Relaxed structures from a DFT study of interstitial H at the triple Shockley stacking fault (5,3) on (0001) in SiC (P63mc); 4H polytype

They can include metastable forms, forms that only their symmetry keeps from distorting, and reference structures, such as a clean host or a free molecule. Many lattices were held, and may come from another functional. Learned potentials proposed many of the starting structures, and made any amorphous part.

A periodic cell with the fault and a point defect at one site (144 C, 1 H and 144 Si atoms, charge +1), relaxed in r2SCAN:
289
Lattice="9.2277 -5.3276 0 0 10.6552 0 -1.538 -0.8879 30.1988" pbc="T T T"
Si 7.69 -2.666 0.006
Si 3.076 -0.003 0.006
Si 6.152 -0.003 0.006
Si 1.538 2.661 0.006
Si 4.614 2.661 0.006
Si 7.69 2.661 0.006
Si 0 5.325 0.006
Si 3.076 5.325 0.006
Si 6.152 5.325 0.006
Si 1.538 7.989 0.006
Si 4.614 7.989 0.006
Si 0 10.653 0.006
C 4.614 -2.668 1.9
C 7.69 -2.668 1.9
C 0 -0.004 1.9
C 3.076 -0.004 1.9
C 6.152 -0.004 1.9
C 1.538 2.66 1.9
C 4.614 2.659 1.9
C 7.69 2.659 1.9
C 0.001 5.324 1.9
C 3.076 5.323 1.9
C 6.152 5.323 1.9
C 1.538 7.987 1.9
Si 6.152 -3.556 2.52
Si 1.538 -0.892 2.52
Si 4.614 -0.893 2.52
Si 7.69 -0.892 2.52
Si 0 1.772 2.52
Si 3.076 1.772 2.52
Si 6.152 1.771 2.52
Si 1.538 4.435 2.52
Si 4.614 4.435 2.52
Si 7.69 4.435 2.52
Si 0.001 7.099 2.52
Si 3.076 7.099 2.52
C 6.152 -3.558 4.41
C 1.538 -0.894 4.41
C 4.614 -0.895 4.41
C 7.69 -0.894 4.41
C 0 1.77 4.41
C 3.076 1.77 4.41
C 6.152 1.77 4.41
C 1.538 4.434 4.41
C 4.614 4.434 4.41
C 7.69 4.433 4.41
C 0 7.097 4.41
C 3.076 7.097 4.41
Si 7.69 -4.446 5.035
Si 3.076 -1.783 5.035
Si 6.153 -1.783 5.035
Si 1.538 0.881 5.034
Si 4.615 0.881 5.035
Si 7.69 0.881 5.036
Si 0 3.546 5.035
Si 3.076 3.546 5.035
Si 6.151 3.545 5.035
Si 1.538 6.209 5.036
Si 4.614 6.209 5.036
Si 0 8.872 5.035
C 7.689 -4.449 6.932
C 3.076 -1.785 6.932
C 6.153 -1.785 6.932
C 1.538 0.879 6.932
C 4.614 0.879 6.932
C 7.689 0.879 6.933
C -0.001 3.544 6.933
C 3.075 3.544 6.933
C 6.15 3.542 6.932
C 1.538 6.207 6.933
C 4.614 6.207 6.933
C -0.001 8.87 6.932
Si 1.538 -0.898 7.545
Si 4.616 -0.898 7.547
Si -0.001 1.768 7.546
Si 3.077 1.768 7.546
Si 1.538 4.432 7.549
Si 7.687 4.43 7.546
Si 6.151 -3.561 7.55
Si 7.689 -0.896 7.551
Si 6.152 1.767 7.55
Si 4.613 4.431 7.551
Si -0.001 7.094 7.551
Si 3.076 7.094 7.551
C 6.152 -3.562 9.444
C 1.537 -0.899 9.441
C 4.618 -0.901 9.441
C 7.689 -0.897 9.446
C -0.002 1.766 9.442
C 3.077 1.766 9.442
C 6.151 1.765 9.444
C 1.537 4.431 9.445
C 4.613 4.43 9.446
C 7.684 4.426 9.44
C -0.001 7.093 9.445
C 3.076 7.093 9.445
Si -0.01 -0.015 10.04
Si 3.084 -0.015 10.041
Si 1.538 2.657 10.048
Si 4.615 -2.677 10.065
Si 7.687 -2.673 10.065
Si 6.153 -0.009 10.067
Si 4.616 2.655 10.064
Si 7.689 2.651 10.065
Si -0.001 5.318 10.067
Si 3.077 5.317 10.067
Si 6.15 5.318 10.067
Si 1.538 7.978 10.064
C -0.019 -0.025 11.947
C 3.092 -0.024 11.948
C 4.617 -2.677 11.958
C 7.687 -2.673 11.96
C 6.15 -0.009 11.963
C 1.538 2.641 11.957
C 4.618 2.654 11.96
C 7.689 2.651 11.959
C 0.001 5.314 11.962
C 3.076 5.314 11.962
C 6.154 5.318 11.962
C 1.539 7.978 11.958
Si 1.534 0.821 12.418
Si 7.681 -4.441 12.589
Si 3.081 -1.801 12.579
Si 6.15 -1.783 12.588
Si 4.622 0.886 12.589
Si 7.69 0.878 12.587
Si -0.012 3.544 12.584
Si 3.091 3.544 12.584
Si 6.156 3.544 12.588
Si 1.539 6.202 12.587
Si 4.615 6.205 12.587
Si -0.003 8.854 12.579
H 1.592 1.832 13.849
C 7.684 -4.442 14.481
C 3.079 -1.767 14.467
C 6.154 -1.776 14.477
C 1.538 0.945 14.519
C 4.623 0.885 14.482
C 7.695 0.891 14.476
C 0 3.546 14.482
C 3.081 3.543 14.483
C 6.155 3.551 14.477
C 1.54 6.213 14.476
C 4.612 6.217 14.476
C 0.005 8.89 14.468
Si 6.143 -3.549 15.112
Si 1.544 -0.914 15.092
Si 4.622 -0.89 15.112
Si 7.688 -0.882 15.111
Si 6.165 1.779 15.112
Si 1.54 4.442 15.116
Si 4.622 4.445 15.111
Si 7.687 4.439 15.112
Si 0.005 7.103 15.108
Si 3.076 7.102 15.107
Si -0.068 1.797 15.167
Si 3.153 1.797 15.176
C 6.154 -3.547 16.994
C 1.542 -0.864 16.968
C 4.618 -0.884 16.993
C 7.693 -0.882 16.993
C -0.006 1.784 17.018
C 3.089 1.784 17.023
C 6.157 1.781 16.994
C 1.542 4.444 16.995
C 4.618 4.445 16.994
C 7.693 4.443 16.992
C 0.005 7.111 16.988
C 3.079 7.11 16.988
Si 4.616 -2.66 17.631
Si 7.681 -2.652 17.645
Si -0.003 0.003 17.635
Si 3.085 0.002 17.637
Si 6.156 0.006 17.633
Si 1.54 2.675 17.642
Si 4.63 2.676 17.647
Si 7.694 2.668 17.631
Si 0.003 5.334 17.631
Si 3.08 5.334 17.631
Si 6.155 5.333 17.632
Si 1.542 7.999 17.621
C 4.617 -2.66 19.517
C 7.691 -2.658 19.524
C 0.005 0.003 19.517
C 3.079 0.003 19.518
C 6.155 0.005 19.519
C 1.541 2.669 19.522
C 4.62 2.67 19.526
C 7.694 2.668 19.517
C 0.004 5.333 19.517
C 3.08 5.333 19.517
C 6.156 5.332 19.518
C 1.542 8.001 19.508
Si 1.541 -0.884 20.15
Si 4.618 -0.885 20.149
Si 7.693 4.443 20.149
Si 0.004 7.109 20.146
Si 3.079 7.109 20.146
Si 6.153 -3.548 20.151
Si 7.693 -0.881 20.151
Si 0.002 1.78 20.151
Si 3.08 1.78 20.151
Si 6.157 1.78 20.152
Si 1.541 4.446 20.15
Si 4.618 4.446 20.152
C 6.153 -3.549 22.03
C 1.54 -0.886 22.029
C 4.616 -0.885 22.029
C 7.692 -0.884 22.031
C 0.002 1.778 22.03
C 3.078 1.778 22.03
C 6.155 1.779 22.031
C 1.54 4.442 22.03
C 4.616 4.443 22.031
C 7.692 4.442 22.029
C 0.003 7.107 22.027
C 3.077 7.107 22.027
Si 7.691 -4.437 22.66
Si 3.078 -1.773 22.66
Si 6.154 -1.773 22.661
Si 1.54 0.89 22.66
Si 4.617 0.89 22.661
Si 7.693 0.891 22.66
Si 0.002 3.554 22.66
Si 3.078 3.555 22.66
Si 6.154 3.555 22.661
Si 1.54 6.218 22.659
Si 4.615 6.219 22.66
Si 0.002 8.882 22.66
C 7.691 -4.439 24.542
C 3.077 -1.775 24.541
C 6.153 -1.774 24.542
C 1.539 0.889 24.542
C 4.616 0.889 24.542
C 7.692 0.89 24.542
C 0.002 3.553 24.542
C 3.077 3.553 24.542
C 6.153 3.553 24.542
C 1.539 6.217 24.541
C 4.615 6.217 24.542
C 0.001 8.88 24.541
Si 4.615 -2.663 25.175
Si 7.691 -2.663 25.175
Si 0.001 0.001 25.175
Si 3.078 0.001 25.175
Si 6.154 0.001 25.175
Si 1.54 2.665 25.175
Si 4.616 2.665 25.175
Si 7.691 2.665 25.175
Si 0.002 5.329 25.175
Si 3.077 5.329 25.175
Si 6.153 5.329 25.175
Si 1.539 7.992 25.175
C 4.614 -2.664 27.065
C 7.69 -2.664 27.065
C 0.001 -0.001 27.065
C 3.077 -0.001 27.065
C 6.153 0 27.065
C 1.539 2.663 27.065
C 4.615 2.663 27.065
C 7.691 2.663 27.065
C 0.001 5.327 27.065
C 3.077 5.327 27.065
C 6.152 5.327 27.065
C 1.539 7.991 27.065
Si 7.69 -4.44 27.69
Si 3.076 -1.777 27.69
Si 6.152 -1.777 27.69
Si 1.539 0.887 27.69
Si 4.615 0.887 27.69
Si 7.691 0.887 27.69
Si 0.001 3.551 27.69
Si 3.077 3.551 27.69
Si 6.153 3.551 27.69
Si 1.539 6.215 27.69
Si 4.614 6.215 27.69
Si 0.001 8.878 27.69
C 7.69 -4.442 29.575
C 3.076 -1.778 29.575
C 6.152 -1.778 29.575
C 1.538 0.886 29.576
C 4.614 0.885 29.575
C 7.69 0.886 29.575
C 0 3.549 29.575
C 3.076 3.549 29.575
C 6.152 3.549 29.575
C 1.538 6.213 29.575
C 4.614 6.213 29.575
C 0 8.877 29.575

A periodic cell with the fault and a point defect at one site (144 C, 1 H and 144 Si atoms, charge +1), relaxed in r2SCAN:
289
Lattice="9.2277 -5.3276 0 0 10.6552 0 -1.538 -0.8879 30.1988" pbc="T T T"
Si 4.613 -2.663 0.013
Si 7.689 -2.663 0.013
Si -0.001 0.001 0.013
Si 3.075 0.001 0.013
Si 6.151 0.001 0.013
Si 1.537 2.664 0.013
Si 4.613 2.664 0.013
Si 7.689 2.664 0.013
Si -0.001 5.328 0.013
Si 3.075 5.328 0.013
Si 6.151 5.328 0.013
Si 1.537 7.992 0.013
C 4.614 -2.664 1.905
C 7.689 -2.665 1.905
C 0 -0.001 1.905
C 3.076 -0.001 1.905
C 6.151 -0.001 1.905
C 1.538 2.663 1.905
C 4.613 2.663 1.905
C 7.689 2.663 1.905
C 0 5.327 1.904
C 3.076 5.327 1.904
C 6.151 5.327 1.905
C 1.538 7.991 1.904
Si 6.151 -3.553 2.527
Si 1.538 -0.889 2.527
Si 4.613 -0.889 2.527
Si 7.689 -0.889 2.527
Si 0 1.775 2.527
Si 3.075 1.775 2.527
Si 6.151 1.775 2.527
Si 1.538 4.439 2.527
Si 4.613 4.439 2.527
Si 7.689 4.439 2.527
Si 0 7.102 2.527
Si 3.076 7.103 2.527
C 6.151 -3.555 4.414
C 1.537 -0.891 4.415
C 4.613 -0.891 4.415
C 7.689 -0.891 4.414
C -0.001 1.773 4.414
C 3.075 1.773 4.415
C 6.151 1.773 4.414
C 1.537 4.437 4.414
C 4.613 4.437 4.414
C 7.689 4.436 4.414
C 0 7.1 4.414
C 3.075 7.1 4.415
Si 7.689 -4.443 5.042
Si 3.075 -1.78 5.042
Si 6.151 -1.78 5.042
Si 1.537 0.884 5.042
Si 4.613 0.884 5.042
Si 7.689 0.884 5.042
Si -0.001 3.548 5.042
Si 3.075 3.548 5.042
Si 6.151 3.548 5.042
Si 1.537 6.212 5.042
Si 4.613 6.212 5.042
Si -0.001 8.876 5.042
C 7.688 -4.446 6.937
C 3.075 -1.782 6.937
C 6.151 -1.782 6.937
C 1.537 0.882 6.937
C 4.613 0.882 6.937
C 7.689 0.882 6.937
C -0.001 3.546 6.937
C 3.075 3.546 6.937
C 6.15 3.546 6.937
C 1.537 6.21 6.937
C 4.613 6.21 6.938
C -0.001 8.873 6.937
Si 6.151 -3.558 7.556
Si 1.536 -0.894 7.555
Si 4.613 -0.894 7.555
Si 7.689 -0.894 7.555
Si -0.001 1.77 7.555
Si 3.075 1.77 7.555
Si 6.151 1.77 7.555
Si 1.537 4.434 7.556
Si 4.613 4.434 7.556
Si 7.688 4.433 7.555
Si -0.001 7.097 7.556
Si 3.075 7.098 7.556
C 6.15 -3.559 9.449
C 1.536 -0.896 9.448
C 4.613 -0.896 9.448
C 7.69 -0.896 9.447
C -0.002 1.768 9.447
C 3.074 1.769 9.447
C 6.151 1.768 9.447
C 1.537 4.433 9.448
C 4.613 4.433 9.448
C 7.687 4.432 9.448
C -0.002 7.096 9.449
C 3.074 7.097 9.449
Si 4.613 -2.672 10.069
Si 7.688 -2.672 10.068
Si -0.004 -0.009 10.064
Si 3.074 -0.009 10.063
Si 6.153 -0.009 10.064
Si 1.535 2.657 10.064
Si 4.614 2.657 10.064
Si 7.688 2.656 10.068
Si -0.001 5.321 10.069
Si 3.075 5.321 10.067
Si 6.151 5.321 10.069
Si 1.536 7.983 10.069
C 4.613 -2.673 11.964
C 7.689 -2.673 11.963
C -0.006 -0.011 11.959
C 3.075 -0.01 11.96
C 6.156 -0.012 11.958
C 1.535 2.655 11.961
C 4.614 2.655 11.961
C 7.688 2.655 11.963
C -0.001 5.319 11.964
C 3.075 5.321 11.964
C 6.151 5.32 11.964
C 1.536 7.982 11.964
Si 7.687 -4.447 12.585
Si 3.075 -1.788 12.582
Si 6.152 -1.787 12.583
Si 1.528 0.874 12.56
Si 4.622 0.874 12.558
Si 7.69 0.88 12.585
Si -0.004 3.544 12.582
Si 3.075 3.547 12.567
Si 6.153 3.545 12.583
Si 1.536 6.207 12.585
Si 4.614 6.207 12.585
Si -0.003 8.868 12.583
C 7.691 -4.447 14.481
C 3.075 -1.787 14.477
C 6.153 -1.786 14.477
C 1.523 0.866 14.467
C 4.633 0.865 14.464
C 7.688 0.88 14.48
C -0.004 3.544 14.478
C 3.075 3.531 14.476
C 6.154 3.544 14.478
C 1.539 6.205 14.481
C 4.612 6.204 14.481
C -0.003 8.869 14.477
Si 3.08 1.711 14.941
Si 6.151 -3.56 15.104
Si 1.533 -0.911 15.097
Si 4.617 -0.911 15.097
Si 7.686 -0.894 15.106
Si -0.008 1.776 15.106
Si 6.161 1.776 15.105
Si 1.524 4.434 15.102
Si 4.626 4.434 15.102
Si 7.692 4.434 15.105
Si -0.001 7.096 15.104
Si 3.075 7.093 15.105
H 3.016 2.732 16.376
C 6.146 -3.547 16.993
C 1.536 -0.877 16.984
C 4.611 -0.874 16.985
C 7.688 -0.887 16.994
C -0.008 1.774 16.998
C 3.078 1.833 17.029
C 6.16 1.775 16.997
C 1.535 4.433 17.001
C 4.615 4.435 16.999
C 7.688 4.441 16.994
C 0.003 7.107 16.992
C 3.075 7.102 16.993
Si 4.609 -2.662 17.63
Si 7.677 -2.66 17.634
Si -0.009 0 17.634
Si 3.071 -0.024 17.613
Si 6.157 0.002 17.633
Si 7.7 2.668 17.633
Si -0.005 5.336 17.633
Si 3.075 5.332 17.641
Si 6.154 5.336 17.633
Si 1.54 7.992 17.63
Si 1.461 2.685 17.698
Si 4.683 2.685 17.688
C 4.611 -2.655 19.517
C 7.687 -2.659 19.522
C -0.003 0.006 19.52
C 3.074 0.023 19.495
C 6.153 0.006 19.52
C 4.623 2.672 19.546
C 7.691 2.669 19.522
C 0 5.335 19.521
C 3.075 5.332 19.526
C 6.15 5.335 19.521
C 1.539 8 19.517
C 1.527 2.672 19.551
Si 1.534 -0.879 20.146
Si 4.615 -0.879 20.145
Si 6.148 -3.544 20.153
Si 7.69 -0.883 20.154
Si -0.014 1.776 20.168
Si 3.076 1.786 20.161
Si 6.162 1.777 20.166
Si 7.687 4.445 20.154
Si 1.534 4.456 20.166
Si 4.616 4.454 20.164
Si 0.001 7.111 20.153
Si 3.075 7.112 20.153
C 6.148 -3.546 22.033
C 1.539 -0.88 22.026
C 4.609 -0.88 22.026
C 7.688 -0.883 22.033
C -0.005 1.779 22.041
C 3.074 1.781 22.035
C 6.153 1.779 22.04
C 1.536 4.447 22.04
C 4.613 4.446 22.039
C 7.688 4.445 22.033
C 0 7.109 22.033
C 3.074 7.109 22.033
Si 7.685 -4.436 22.669
Si 3.074 -1.77 22.663
Si 6.149 -1.77 22.663
Si 1.536 0.892 22.667
Si 4.613 0.892 22.667
Si 7.691 0.892 22.669
Si -0.003 3.557 22.67
Si 3.075 3.558 22.669
Si 6.152 3.557 22.669
Si 1.537 6.223 22.669
Si 4.612 6.223 22.669
Si -0.001 8.885 22.663
C 7.687 -4.436 24.548
C 3.075 -1.771 24.544
C 6.149 -1.771 24.544
C 1.537 0.891 24.546
C 4.612 0.891 24.546
C 7.69 0.891 24.548
C -0.002 3.555 24.548
C 3.075 3.555 24.548
C 6.151 3.555 24.548
C 1.537 6.22 24.548
C 4.612 6.22 24.548
C 0 8.884 24.544
Si 4.612 -2.66 25.182
Si 7.687 -2.66 25.182
Si -0.002 0.003 25.182
Si 3.075 0.003 25.182
Si 6.151 0.003 25.182
Si 1.536 2.667 25.183
Si 4.613 2.667 25.183
Si 7.69 2.668 25.182
Si -0.001 5.331 25.184
Si 3.075 5.331 25.183
Si 6.15 5.331 25.184
Si 1.537 7.996 25.182
C 4.613 -2.661 27.069
C 7.688 -2.661 27.07
C -0.001 0.002 27.07
C 3.075 0.002 27.07
C 6.151 0.002 27.07
C 1.537 2.666 27.07
C 4.613 2.666 27.07
C 7.689 2.666 27.07
C -0.001 5.33 27.071
C 3.075 5.33 27.07
C 6.15 5.33 27.071
C 1.537 7.994 27.07
Si 7.688 -4.437 27.697
Si 3.075 -1.774 27.697
Si 6.15 -1.774 27.697
Si 1.537 0.89 27.697
Si 4.613 0.89 27.697
Si 7.689 0.89 27.697
Si -0.001 3.554 27.697
Si 3.075 3.554 27.697
Si 6.151 3.554 27.697
Si 1.537 6.218 27.697
Si 4.613 6.218 27.697
Si -0.001 8.882 27.697
C 7.689 -4.439 29.58
C 3.075 -1.775 29.58
C 6.151 -1.775 29.58
C 1.537 0.889 29.58
C 4.613 0.889 29.58
C 7.689 0.889 29.58
C -0.001 3.553 29.58
C 3.075 3.553 29.58
C 6.151 3.553 29.58
C 1.537 6.217 29.58
C 4.613 6.217 29.58
C -0.001 8.88 29.58

A periodic cell with the fault and a point defect at one site (144 C, 1 H and 144 Si atoms, charge +1), relaxed in r2SCAN:
289
Lattice="9.2277 -5.3276 0 0 10.6552 0 -1.538 -0.8879 30.1988" pbc="T T T"
Si 4.616 -2.666 0.015
Si 7.692 -2.666 0.015
Si 0.002 -0.002 0.015
Si 3.078 -0.002 0.015
Si 6.154 -0.002 0.015
Si 1.54 2.661 0.015
Si 4.616 2.662 0.014
Si 7.691 2.662 0.015
Si 0.002 5.325 0.015
Si 3.078 5.325 0.015
Si 6.154 5.325 0.015
Si 1.54 7.989 0.015
C 4.616 -2.666 1.904
C 7.691 -2.666 1.904
C 0.002 -0.002 1.904
C 3.078 -0.002 1.904
C 6.154 -0.002 1.903
C 1.54 2.662 1.903
C 4.616 2.662 1.903
C 7.691 2.662 1.904
C 0.002 5.326 1.904
C 3.078 5.325 1.903
C 6.153 5.326 1.904
C 1.54 7.989 1.904
Si 6.153 -3.554 2.529
Si 1.54 -0.89 2.529
Si 4.615 -0.89 2.529
Si 7.691 -0.89 2.529
Si 0.002 1.774 2.529
Si 3.078 1.774 2.529
Si 6.153 1.774 2.529
Si 1.54 4.437 2.529
Si 4.616 4.438 2.529
Si 7.691 4.437 2.529
Si 0.002 7.101 2.529
Si 3.078 7.101 2.529
C 6.153 -3.554 4.414
C 1.539 -0.891 4.414
C 4.615 -0.891 4.414
C 7.691 -0.891 4.414
C 0.001 1.773 4.414
C 3.077 1.773 4.414
C 6.153 1.773 4.414
C 1.539 4.437 4.414
C 4.615 4.437 4.414
C 7.691 4.437 4.414
C 0.001 7.101 4.414
C 3.077 7.101 4.414
Si 7.691 -4.442 5.044
Si 3.077 -1.779 5.044
Si 6.153 -1.779 5.044
Si 1.539 0.885 5.044
Si 4.615 0.885 5.044
Si 7.691 0.885 5.044
Si 0.001 3.549 5.044
Si 3.077 3.549 5.044
Si 6.153 3.549 5.044
Si 1.539 6.213 5.044
Si 4.615 6.213 5.044
Si 0.001 8.877 5.044
C 7.69 -4.443 6.937
C 3.076 -1.779 6.937
C 6.152 -1.779 6.937
C 1.538 0.884 6.937
C 4.614 0.884 6.937
C 7.69 0.885 6.937
C 0 3.548 6.937
C 3.076 3.548 6.937
C 6.152 3.548 6.937
C 1.538 6.212 6.937
C 4.614 6.212 6.937
C 0 8.876 6.937
Si 6.152 -3.555 7.558
Si 1.538 -0.891 7.559
Si 4.614 -0.891 7.559
Si 7.689 -0.891 7.559
Si 0 1.773 7.559
Si 3.076 1.772 7.559
Si 6.151 1.772 7.559
Si 1.538 4.436 7.559
Si 4.614 4.436 7.559
Si 7.69 4.436 7.558
Si 0 7.1 7.558
Si 3.076 7.1 7.559
C 6.151 -3.555 9.448
C 1.537 -0.891 9.448
C 4.613 -0.891 9.448
C 7.689 -0.891 9.448
C -0.001 1.773 9.448
C 3.075 1.772 9.448
C 6.151 1.773 9.448
C 1.537 4.437 9.448
C 4.613 4.436 9.448
C 7.689 4.437 9.448
C -0.001 7.1 9.448
C 3.075 7.1 9.448
Si 4.613 -2.667 10.07
Si 7.689 -2.667 10.069
Si -0.001 -0.003 10.069
Si 3.075 -0.003 10.07
Si 6.151 -0.003 10.07
Si 1.537 2.661 10.07
Si 4.612 2.66 10.07
Si 7.688 2.661 10.069
Si -0.001 5.325 10.07
Si 3.075 5.324 10.07
Si 6.15 5.325 10.069
Si 1.537 7.988 10.07
C 4.612 -2.667 11.963
C 7.688 -2.666 11.962
C -0.002 -0.003 11.962
C 3.074 -0.004 11.963
C 6.15 -0.003 11.963
C 1.536 2.661 11.963
C 4.611 2.66 11.962
C 7.687 2.66 11.961
C -0.002 5.325 11.962
C 3.074 5.324 11.963
C 6.15 5.324 11.961
C 1.537 7.988 11.962
Si 7.687 -4.442 12.579
Si 3.075 -1.78 12.581
Si 6.15 -1.779 12.582
Si 1.536 0.885 12.581
Si 4.612 0.885 12.583
Si 7.688 0.885 12.582
Si -0.002 3.55 12.58
Si 3.074 3.548 12.583
Si 6.148 3.548 12.579
Si 1.536 6.212 12.582
Si 4.612 6.212 12.582
Si -0.002 8.875 12.579
C 7.686 -4.443 14.473
C 3.075 -1.78 14.477
C 6.15 -1.779 14.477
C 1.535 0.885 14.477
C 4.611 0.884 14.479
C 7.687 0.886 14.477
C 3.073 3.548 14.479
C 6.146 3.547 14.472
C -0.003 3.552 14.475
C 1.536 6.212 14.477
C 4.612 6.212 14.477
C -0.003 8.875 14.474
Si 6.148 -3.555 15.094
Si 1.537 -0.893 15.087
Si 4.612 -0.892 15.096
Si 7.687 -0.889 15.095
Si -0.004 1.778 15.085
Si 3.073 1.772 15.098
Si 6.149 1.772 15.096
Si 1.536 4.437 15.096
Si 4.611 4.436 15.096
Si 7.681 4.433 15.079
Si -0.003 7.099 15.094
Si 3.074 7.099 15.096
C 6.148 -3.555 16.99
C 1.53 -0.894 16.989
C 4.611 -0.893 16.992
C 7.686 -0.889 16.989
C -0.009 1.776 16.983
C 3.071 1.77 16.997
C 6.149 1.773 16.991
C 1.535 4.437 16.992
C 4.611 4.436 16.992
C 7.672 4.428 16.975
C -0.003 7.099 16.99
C 3.074 7.1 16.991
Si -0.03 -0.009 17.533
Si 4.611 -2.668 17.618
Si 7.68 -2.661 17.611
Si 3.076 -0.008 17.612
Si 6.149 -0.001 17.617
Si 1.533 2.665 17.613
Si 4.612 2.661 17.619
Si 7.687 2.656 17.612
Si -0.003 5.324 17.618
Si 3.075 5.323 17.617
Si 6.146 5.326 17.612
Si 1.535 7.982 17.61
H 1.037 0.471 19.34
C 4.613 -2.668 19.515
C 7.666 -2.645 19.511
C 0.023 0.036 19.472
C 3.067 -0.014 19.524
C 6.151 0.009 19.514
C 1.527 2.659 19.52
C 4.614 2.66 19.515
C 7.705 2.673 19.513
C 0.001 5.322 19.515
C 3.088 5.318 19.514
C 6.18 5.328 19.513
C 1.541 7.956 19.512
Si 6.146 -3.55 20.148
Si 4.627 -0.893 20.148
Si 7.683 -0.872 20.147
Si 6.152 1.78 20.146
Si 1.544 4.443 20.147
Si 4.624 4.432 20.146
Si 3.092 7.082 20.148
Si 1.619 -1.002 20.208
Si 3.081 1.778 20.156
Si -0.048 1.871 20.182
Si 7.681 4.42 20.165
Si -0.002 7.086 20.15
C 6.153 -3.554 22.03
C 1.54 -0.899 22.047
C 4.617 -0.89 22.03
C 7.691 -0.888 22.03
C -0.004 1.778 22.037
C 3.078 1.773 22.032
C 6.156 1.776 22.028
C 1.542 4.437 22.029
C 4.621 4.437 22.028
C 7.706 4.443 22.027
C 0.002 7.098 22.031
C 3.08 7.098 22.031
Si 7.686 -4.437 22.671
Si 3.093 -1.788 22.677
Si 6.155 -1.778 22.666
Si 1.543 0.891 22.665
Si 4.619 0.886 22.664
Si 7.691 0.886 22.666
Si 6.154 3.548 22.663
Si 0.002 3.562 22.671
Si 3.08 3.552 22.664
Si 1.542 6.211 22.666
Si 4.618 6.211 22.666
Si 0.001 8.865 22.675
C 7.692 -4.442 24.545
C 3.08 -1.779 24.549
C 6.154 -1.778 24.544
C 1.539 0.885 24.54
C 4.617 0.886 24.543
C 7.692 0.886 24.545
C 3.08 3.55 24.543
C 0.003 3.551 24.546
C 6.158 3.551 24.541
C 1.541 6.213 24.545
C 4.617 6.213 24.544
C 0.002 8.876 24.548
Si 4.619 -2.668 25.185
Si 7.692 -2.665 25.183
Si 0.002 -0.002 25.183
Si 3.08 -0.001 25.182
Si 6.155 -0.002 25.183
Si 1.542 2.663 25.181
Si 4.618 2.662 25.18
Si 7.692 2.66 25.184
Si 0.003 5.327 25.184
Si 3.079 5.325 25.182
Si 6.154 5.325 25.183
Si 1.541 7.987 25.185
C 4.617 -2.666 27.069
C 7.692 -2.666 27.068
C 0.002 -0.002 27.068
C 3.078 -0.002 27.067
C 6.154 -0.002 27.068
C 1.541 2.661 27.067
C 4.617 2.662 27.066
C 7.692 2.661 27.069
C 0.002 5.326 27.069
C 3.078 5.325 27.068
C 6.154 5.325 27.068
C 1.54 7.989 27.069
Si 7.692 -4.442 27.698
Si 3.078 -1.778 27.698
Si 6.154 -1.778 27.699
Si 1.54 0.886 27.698
Si 4.616 0.886 27.697
Si 7.692 0.885 27.699
Si 0.003 3.549 27.698
Si 3.079 3.549 27.697
Si 6.154 3.55 27.698
Si 1.54 6.213 27.699
Si 4.616 6.213 27.699
Si 0.002 8.877 27.699
C 7.692 -4.442 29.579
C 3.078 -1.778 29.579
C 6.154 -1.778 29.579
C 1.54 0.886 29.578
C 4.616 0.886 29.578
C 7.692 0.886 29.579
C 0.002 3.549 29.579
C 3.078 3.549 29.578
C 6.154 3.549 29.579
C 1.54 6.213 29.579
C 4.616 6.213 29.579
C 0.002 8.877 29.579
